Relaxed structures: P63/mmc YCuO2(11-22) on I-42d CuInTe2(001)

1 cell of YCuO2(11-22) on 2 of CuInTe2(001), with [1-100] along [100]; the film is strained by +4.5% and +1.9% in the plane and −3.0% along its normal. The learned potential PET-MAD placed the film on the substrate, for up to three pairs of terminations. DFT then relaxed up to 6 Å on each side of the interface, with the rest of the substrate held and the rest of the film rigid, and the same atoms of each slab alone.

The interface (38 Cu, 16 In, 44 O, 32 Te and 22 Y atoms), relaxed in r2SCAN+rVV10:
152
Lattice="6.2088 0 0 0 12.4177 0 0 0 57.6" pbc="T T F"
Te 1.667 4.446 7.16
Te 1.667 10.655 7.16
Cu 0.487 3.672 9.189
Cu 0.487 9.881 9.189
In 2.628 5.711 9.279
In 2.628 11.92 9.279
Te 1.563 1.746 10.595
Te 4.738 4.439 10.647
Te 1.563 7.954 10.595
Te 4.738 10.648 10.647
In 0.004 0.044 12.216
Cu 3.118 3.091 12.167
In 0.004 6.253 12.216
Cu 3.118 9.3 12.167
Te 4.444 1.552 13.743
Te 1.765 4.657 13.743
Te 4.444 7.761 13.743
Te 1.765 10.865 13.743
Cu 3.104 0 15.294
In 0 3.104 15.294
Cu 3.104 6.209 15.294
In 0 9.313 15.294
Te 1.552 1.34 16.844
Te 4.657 4.869 16.844
Te 1.552 7.549 16.844
Te 4.657 11.078 16.844
Cu 0 0 18.395
In 3.104 3.104 18.395
Cu 0 6.209 18.395
In 3.104 9.313 18.395
Te 4.869 1.552 19.946
Te 1.34 4.657 19.946
Te 4.869 7.761 19.946
Te 1.34 10.865 19.946
In 3.104 0 21.497
Cu 0 3.104 21.497
In 3.104 6.209 21.497
Cu 0 9.313 21.497
Te 1.552 1.765 23.048
Te 4.657 4.444 23.048
Te 1.552 7.973 23.048
Te 4.657 10.653 23.048
In 0 0 24.598
Cu 3.104 3.104 24.598
In 0 6.209 24.598
Cu 3.104 9.313 24.598
Te 4.444 1.552 26.149
Te 1.765 4.657 26.149
Te 4.444 7.761 26.149
Te 1.765 10.865 26.149
Cu 3.373 12.207 27.637
In 6.171 3.192 27.68
Cu 2.949 6.317 27.75
In 0.053 9.216 27.78
Te 1.659 1.231 28.932
Te 4.689 5.059 29.192
Te 4.452 10.686 29.362
Te 1.581 7.675 29.5
Cu 0.132 12.06 30.218
In 3.478 2.866 30.371
Cu 5.656 6.992 30.672
Te 5.782 1.713 31.53
In 1.855 10.526 31.476
O 2.653 3.277 32.226
Te 4.008 7.596 32.462
Cu 2.85 1.493 32.694
O 2.995 12.076 32.883
Y 1.809 4.962 33.246
Y 5.057 11.288 33.23
O 0.799 10.238 33.545
O 0.002 4.05 33.927
Cu 0.793 8.462 34.019
Cu 6.135 2.229 34.126
O 6.12 0.386 34.475
O 0.879 6.674 34.464
Y 1.947 11.715 34.848
Y 5.085 5.667 34.855
O 2.992 4.691 35.082
O 4.079 10.869 35.179
Cu 2.985 2.864 35.507
Cu 4.067 9.078 35.611
O 2.976 1.084 36.01
O 3.996 7.308 36.099
Y 5.052 0.112 36.445
Y 1.947 6.349 36.414
O 6.086 5.345 36.846
O 0.899 11.53 36.874
Cu 6.088 3.553 37.275
Cu 0.895 9.747 37.298
O 6.087 1.759 37.69
O 0.908 7.958 37.698
Y 1.94 0.791 38.053
Y 5.045 7.001 38.055
O 2.991 5.956 38.385
O 3.996 12.164 38.384
Cu 2.986 4.169 38.869
Cu 4 10.377 38.867
O 2.988 2.38 39.352
O 3.997 8.59 39.354
Y 5.045 1.336 39.684
Y 1.941 7.545 39.685
O 0.891 0.291 40.015
O 6.096 6.501 40.016
Cu 6.09 4.714 40.499
Cu 0.895 10.921 40.498
O 6.092 2.925 40.982
O 0.893 9.135 40.985
Y 1.94 1.881 41.314
Y 5.045 8.09 41.316
O 3.996 0.836 41.645
O 2.991 7.045 41.646
Cu 2.986 5.258 42.13
Cu 4 11.466 42.129
O 2.988 3.47 42.613
O 3.997 9.68 42.615
Y 5.045 2.425 42.945
Y 1.941 8.635 42.946
O 0.891 1.38 43.276
O 6.096 7.59 43.277
Cu 6.09 5.803 43.761
Cu 0.895 12.011 43.759
O 6.092 4.014 44.243
O 0.893 10.224 44.246
Y 1.94 2.97 44.575
Y 5.045 9.179 44.577
O 3.996 1.925 44.906
O 2.991 8.135 44.907
Cu 3.97 0.147 45.3
Cu 2.995 6.342 45.335
O 2.989 4.57 45.813
O 3.959 10.79 45.792
Y 5.037 3.565 46.166
Y 1.933 9.714 46.24
O 0.886 2.612 46.553
O 6.068 8.842 46.599
Cu 0.855 0.836 47.041
Cu 6.019 7.041 46.956
O 6.049 5.268 47.41
O 0.91 11.418 47.444
Y 5.002 10.604 47.684
Y 1.931 4.298 47.908
O 4.005 3.285 48.203
O 3.062 9.494 48.235
Cu 3.13 7.666 48.49
Cu 4.187 1.509 48.589
O 4.098 12.151 48.846
O 3.163 5.905 48.886
Y 5.036 4.817 49.274
Y 2.134 11.493 49.308
O 0.675 3.773 49.644
Cu 0.786 1.97 49.938
O 1.002 0.28 50.441

The strained slab of P63/mmc YCuO2(11-22) alone (22 Cu, 44 O and 22 Y atoms), relaxed in r2SCAN+rVV10:
88
Lattice="6.2088 0 0 0 12.4177 0 0 0 32" pbc="T T F"
O 2.904 3.385 6.894
Cu 3.091 1.682 7.372
O 3.228 12.301 7.691
Y 1.75 4.548 8.026
Y 5.055 11.242 8.049
O 5.992 3.915 8.502
O 0.723 10.164 8.465
Cu 5.917 2.145 8.777
Cu 0.76 8.397 8.821
O 6.087 0.359 9.111
O 0.823 6.571 9.078
Y 1.96 11.788 9.413
Y 5.096 5.461 9.66
O 2.977 4.655 9.885
O 4.039 10.805 9.918
Cu 3.047 2.818 10.258
Cu 4.069 9.033 10.348
O 4.034 7.242 10.708
O 3.01 1.052 10.757
Y 5.064 0.083 11.146
Y 1.954 6.357 11.071
O 0.913 11.518 11.527
O 6.13 5.29 11.561
Cu 6.111 3.505 12.011
Cu 0.901 9.735 11.961
O 6.094 1.718 12.396
O 0.906 7.933 12.374
Y 1.949 0.751 12.738
Y 5.054 6.96 12.74
O 3 5.916 13.07
O 4.004 12.124 13.069
Cu 2.995 4.129 13.554
Cu 4.008 10.337 13.553
O 2.997 2.34 14.037
O 4.006 8.55 14.039
Y 5.053 1.296 14.369
Y 1.949 7.505 14.37
O 0.9 0.251 14.7
O 6.104 6.46 14.701
Cu 6.099 4.674 15.184
Cu 0.904 10.881 15.183
O 6.101 2.885 15.667
O 0.901 9.095 15.669
Y 1.949 1.84 15.999
Y 5.054 8.05 16.001
O 4.004 0.795 16.33
O 3 7.005 16.331
Cu 2.995 5.218 16.815
Cu 4.008 11.426 16.814
O 2.997 3.43 17.298
O 4.006 9.639 17.3
Y 5.053 2.385 17.63
Y 1.949 8.595 17.631
O 0.9 1.34 17.961
O 6.104 7.55 17.962
Cu 6.099 5.763 18.446
Cu 0.904 11.971 18.444
O 6.101 3.974 18.928
O 0.901 10.184 18.93
Y 1.949 2.93 19.26
Y 5.054 9.139 19.262
O 4.004 1.885 19.591
O 3 8.095 19.592
Cu 3.979 0.106 19.984
Cu 3.004 6.302 20.019
O 2.998 4.53 20.497
O 3.968 10.75 20.477
Y 5.045 3.525 20.851
Y 1.941 9.674 20.925
O 0.895 2.572 21.238
O 6.077 8.802 21.284
Cu 6.028 7.001 21.641
Cu 0.864 0.795 21.726
O 6.058 5.228 22.095
O 0.919 11.377 22.129
Y 5.011 10.564 22.369
Y 1.939 4.258 22.593
O 4.014 3.244 22.887
O 3.071 9.454 22.92
Cu 3.138 7.626 23.175
Cu 4.196 1.468 23.274
O 4.107 12.111 23.531
O 3.172 5.865 23.571
Y 5.045 4.777 23.959
Y 2.143 11.453 23.993
O 0.683 3.733 24.329
Cu 0.795 1.93 24.623
O 1.011 0.239 25.126
